Relaxed structures from a DFT study of the fcc Cu(111) / C11b Re2Al(103) junction

They can include metastable forms and reference structures, such as a clean host or a free molecule. Learned potentials proposed many of the starting structures, and made any amorphous part.

The stack (25 Al, 88 Cu and 50 Re atoms), relaxed in r2SCAN under constraints:
163
Lattice="6.7041 0 0 3.0901 14.7223 0 0 0 33" pbc="T T F"
Cu 3.863 0.42 6.5
Cu 6.269 1.238 6.5
Cu 1.972 2.056 6.5
Cu 4.378 2.874 6.5
Cu 6.784 3.692 6.5
Cu 2.487 4.51 6.5
Cu 4.893 5.328 6.5
Cu 7.299 6.146 6.5
Cu 3.002 6.964 6.5
Cu 5.408 7.782 6.5
Cu 7.814 8.599 6.5
Cu 3.517 9.417 6.5
Cu 5.923 10.235 6.5
Cu 8.329 11.053 6.5
Cu 4.032 11.871 6.5
Cu 6.438 12.689 6.5
Cu 8.844 13.507 6.5
Cu 4.547 14.325 6.5
Cu 5.291 0.173 8.571
Cu 0.993 0.991 8.571
Cu 3.399 1.809 8.571
Cu 5.806 2.626 8.571
Cu 1.508 3.444 8.571
Cu 3.914 4.262 8.571
Cu 6.321 5.08 8.571
Cu 2.023 5.898 8.571
Cu 4.429 6.716 8.571
Cu 6.836 7.534 8.571
Cu 2.538 8.352 8.571
Cu 4.944 9.17 8.571
Cu 7.351 9.988 8.571
Cu 3.053 10.806 8.571
Cu 5.459 11.623 8.571
Cu 7.866 12.441 8.571
Cu 3.568 13.259 8.571
Cu 5.974 14.077 8.571
Cu 2.427 0.748 10.639
Cu 4.841 1.562 10.582
Cu 0.566 2.386 10.608
Cu 2.931 3.204 10.642
Cu 5.343 4.028 10.61
Cu 1.044 4.847 10.632
Cu 3.425 5.666 10.639
Cu 6.877 11.365 10.642
Cu 2.595 12.183 10.624
Cu 4.993 13.005 10.631
Cu 7.411 13.818 10.596
Cu 3.133 14.641 10.588
Cu 5.834 6.481 10.654
Cu 1.532 7.295 10.663
Cu 3.936 8.11 10.66
Cu 6.346 8.924 10.67
Cu 2.057 9.74 10.665
Cu 4.464 10.55 10.655
Cu 3.908 0.477 12.631
Cu 6.292 1.304 12.581
Cu 4.404 2.912 12.633
Cu 6.775 3.722 12.643
Cu 8.881 13.614 12.627
Cu 2.468 4.549 12.739
Cu 4.808 5.366 12.687
Cu 7.225 6.179 12.728
Cu 5.87 10.357 12.747
Cu 8.309 11.196 12.725
Cu 4.028 11.98 12.734
Cu 6.432 12.808 12.664
Cu 4.574 14.421 12.727
Cu 2.037 2.094 12.83
Cu 2.921 7.035 12.755
Cu 5.314 7.86 12.755
Cu 7.745 8.697 12.756
Cu 3.458 9.522 12.776
Cu 4.911 1.481 14.622
Cu 6.058 4.863 14.71
Cu 7.765 13.112 14.719
Cu 2.81 0.216 14.82
Cu 0.551 1.232 14.774
Cu 1.292 3.438 14.755
Cu 3.767 3.735 14.823
Cu 1.902 5.802 14.824
Cu 4.327 6.605 14.825
Cu 6.742 7.519 14.767
Cu 7.325 10.252 14.771
Cu 3.015 11.118 14.838
Cu 5.499 12.088 14.831
Cu 3.471 13.595 14.765
Cu 2.47 8.431 14.853
Cu 4.944 9.332 14.852
Re 6.256 2.902 16.796
Re 8.72 14.676 16.82
Re 3.867 1.908 16.887
Re 4.52 4.886 16.928
Re 6.908 5.876 16.915
Al 2.678 6.854 16.932
Re 7.506 8.785 16.944
Al 3.274 9.733 16.924
Re 8.111 11.704 16.902
Al 3.886 12.64 16.942
Re 6.342 13.62 16.933
Al 1.432 0.889 16.951
Al 2.069 3.92 16.955
Re 5.131 7.793 16.963
Re 5.734 10.697 16.963
Re 5.835 1.449 18.96
Re 6.46 4.38 18.994
Re 8.308 13.228 19.001
Al 3.365 0.477 19.057
Re 1.522 2.449 19.078
Al 3.987 3.42 19.059
Re 2.15 5.4 19.103
Al 4.604 6.365 19.099
Re 7.075 7.332 19.061
Re 2.761 8.337 19.116
Al 5.216 9.306 19.11
Re 7.689 10.28 19.055
Re 3.374 11.272 19.105
Al 5.832 12.249 19.097
Re 3.99 14.218 19.085
Al 5.359 0.025 21.195
Re 1.111 0.991 21.219
Re 3.519 1.988 21.242
Al 5.977 2.954 21.195
Re 1.731 3.929 21.228
Al 6.595 5.889 21.218
Re 2.349 6.874 21.245
Al 7.214 8.851 21.234
Re 2.968 9.825 21.244
Al 7.832 11.807 21.218
Re 3.584 12.772 21.231
Re 5.99 13.773 21.249
Re 4.138 4.926 21.251
Re 4.754 7.874 21.261
Re 5.372 10.826 21.26
Re 3.11 0.531 23.39
Re 5.513 1.531 23.423
Al 1.268 2.503 23.406
Re 3.728 3.475 23.39
Re 6.131 4.475 23.423
Al 1.886 5.447 23.406
Re 4.346 6.42 23.39
Re 6.749 7.42 23.423
Al 2.504 8.392 23.406
Re 4.964 9.364 23.39
Re 7.367 10.364 23.423
Al 3.122 11.336 23.406
Re 5.582 12.309 23.39
Re 7.985 13.309 23.423
Al 3.74 14.281 23.406
Re 5.104 0.074 25.561
Re 0.803 1.074 25.594
Al 3.263 2.046 25.577
Re 5.722 3.018 25.561
Re 1.422 4.018 25.594
Al 3.881 4.99 25.577
Re 6.34 5.963 25.561
Re 2.04 6.963 25.594
Al 4.499 7.935 25.577
Re 6.958 8.907 25.561
Re 2.658 9.907 25.594
Al 5.117 10.879 25.577
Re 7.576 11.852 25.561
Re 3.276 12.852 25.594
Al 5.735 13.824 25.577

One of the parted halves (90 Cu atoms), relaxed in r2SCAN with the first 36 atoms held:
90
Lattice="6.7041 0 0 3.0901 14.7223 0 0 0 33" pbc="T T F"
Cu 3.863 0.42 6.5
Cu 6.269 1.238 6.5
Cu 1.972 2.056 6.5
Cu 4.378 2.874 6.5
Cu 6.784 3.692 6.5
Cu 2.487 4.51 6.5
Cu 4.893 5.328 6.5
Cu 7.299 6.146 6.5
Cu 3.002 6.964 6.5
Cu 5.408 7.782 6.5
Cu 7.814 8.599 6.5
Cu 3.517 9.417 6.5
Cu 5.923 10.235 6.5
Cu 8.329 11.053 6.5
Cu 4.032 11.871 6.5
Cu 6.438 12.689 6.5
Cu 8.844 13.507 6.5
Cu 4.547 14.325 6.5
Cu 5.291 0.173 8.571
Cu 0.993 0.991 8.571
Cu 3.399 1.809 8.571
Cu 5.806 2.626 8.571
Cu 1.508 3.444 8.571
Cu 3.914 4.262 8.571
Cu 6.321 5.08 8.571
Cu 2.023 5.898 8.571
Cu 4.429 6.716 8.571
Cu 6.836 7.534 8.571
Cu 2.538 8.352 8.571
Cu 4.944 9.17 8.571
Cu 7.351 9.988 8.571
Cu 3.053 10.806 8.571
Cu 5.459 11.623 8.571
Cu 7.866 12.441 8.571
Cu 3.568 13.259 8.571
Cu 5.974 14.077 8.571
Cu 2.42 0.746 10.636
Cu 4.826 1.564 10.635
Cu 0.529 2.382 10.635
Cu 2.935 3.2 10.635
Cu 5.341 4.018 10.635
Cu 1.044 4.836 10.635
Cu 3.45 5.654 10.634
Cu 5.856 6.472 10.635
Cu 1.559 7.29 10.635
Cu 3.965 8.108 10.635
Cu 6.371 8.927 10.635
Cu 2.074 9.744 10.635
Cu 4.48 10.561 10.635
Cu 6.887 11.38 10.635
Cu 2.589 12.197 10.635
Cu 4.995 13.015 10.635
Cu 7.402 13.833 10.635
Cu 3.104 14.651 10.635
Cu 3.847 0.503 12.699
Cu 6.253 1.321 12.698
Cu 1.955 2.138 12.698
Cu 4.361 2.957 12.698
Cu 6.768 3.774 12.699
Cu 2.471 4.592 12.699
Cu 4.878 5.411 12.698
Cu 7.284 6.228 12.698
Cu 2.986 7.047 12.698
Cu 5.392 7.865 12.699
Cu 7.798 8.682 12.699
Cu 3.501 9.5 12.7
Cu 5.907 10.318 12.7
Cu 8.314 11.136 12.699
Cu 4.016 11.954 12.7
Cu 6.422 12.771 12.7
Cu 8.828 13.589 12.7
Cu 4.53 14.407 12.7
Cu 5.792 2.705 14.749
Cu 1.496 3.524 14.75
Cu 6.309 5.16 14.75
Cu 2.011 5.977 14.75
Cu 4.416 6.796 14.75
Cu 5.278 0.252 14.75
Cu 0.979 1.071 14.75
Cu 3.386 1.888 14.75
Cu 3.904 4.342 14.75
Cu 6.823 7.613 14.75
Cu 2.526 8.432 14.75
Cu 4.932 9.25 14.751
Cu 7.338 10.067 14.751
Cu 3.041 10.885 14.752
Cu 5.446 11.704 14.752
Cu 7.852 12.52 14.751
Cu 3.555 13.338 14.753
Cu 5.96 14.156 14.751

One of the parted halves (25 Al and 50 Re atoms), relaxed in r2SCAN with the first 30 atoms held:
75
Lattice="6.7041 0 0 3.0901 14.7223 0 0 0 33" pbc="T T F"
Al 1.658 0.832 23.486
Re 4.117 1.804 23.469
Re 6.521 2.804 23.502
Al 2.276 3.776 23.486
Re 4.735 4.748 23.469
Re 7.139 5.748 23.502
Al 2.894 6.721 23.486
Re 5.353 7.693 23.469
Re 7.757 8.693 23.502
Al 3.512 9.665 23.486
Re 5.971 10.637 23.469
Re 8.375 11.637 23.502
Al 4.13 12.61 23.486
Re 6.589 13.582 23.469
Re 8.993 14.582 23.502
Re 6.112 1.347 25.64
Re 6.73 4.291 25.64
Re 7.348 7.236 25.64
Re 7.966 10.18 25.64
Re 8.584 13.125 25.64
Al 3.652 0.375 25.657
Re 1.811 2.347 25.673
Al 4.27 3.319 25.657
Re 2.429 5.291 25.673
Al 4.888 6.264 25.657
Re 3.047 8.236 25.673
Al 5.506 9.208 25.657
Re 3.665 11.18 25.673
Al 6.124 12.153 25.657
Re 4.283 14.125 25.673
Al 2.423 2.192 16.862
Al 3.041 5.136 16.862
Al 3.66 8.08 16.862
Al 4.277 11.025 16.862
Al 4.895 13.969 16.862
Re 4.3 0.206 17.035
Re 6.618 1.231 17.018
Re 4.919 3.151 17.034
Re 7.235 4.176 17.019
Re 5.537 6.096 17.034
Re 7.854 7.12 17.018
Re 6.155 9.041 17.035
Re 8.473 10.064 17.018
Re 6.773 11.983 17.035
Re 9.09 13.009 17.019
Al 4.369 1.748 19.148
Re 6.868 2.71 19.086
Al 4.987 4.692 19.148
Re 7.485 5.655 19.086
Al 5.605 7.637 19.148
Re 8.103 8.599 19.086
Al 6.223 10.581 19.149
Re 8.722 11.543 19.086
Al 6.841 13.526 19.148
Re 9.339 14.488 19.086
Re 1.92 0.772 19.184
Re 2.538 3.717 19.184
Re 3.156 6.661 19.184
Re 3.774 9.606 19.184
Re 4.392 12.55 19.184
Re 3.922 0.314 21.327
Al 6.376 1.287 21.304
Re 2.131 2.259 21.312
Re 4.54 3.258 21.327
Al 6.994 4.232 21.304
Re 2.749 5.204 21.312
Re 5.158 6.203 21.327
Al 7.612 7.176 21.304
Re 3.367 8.148 21.312
Re 5.776 9.147 21.327
Al 8.23 10.12 21.304
Re 3.985 11.093 21.312
Re 6.394 12.092 21.327
Al 8.848 13.065 21.304
Re 4.603 14.037 21.312
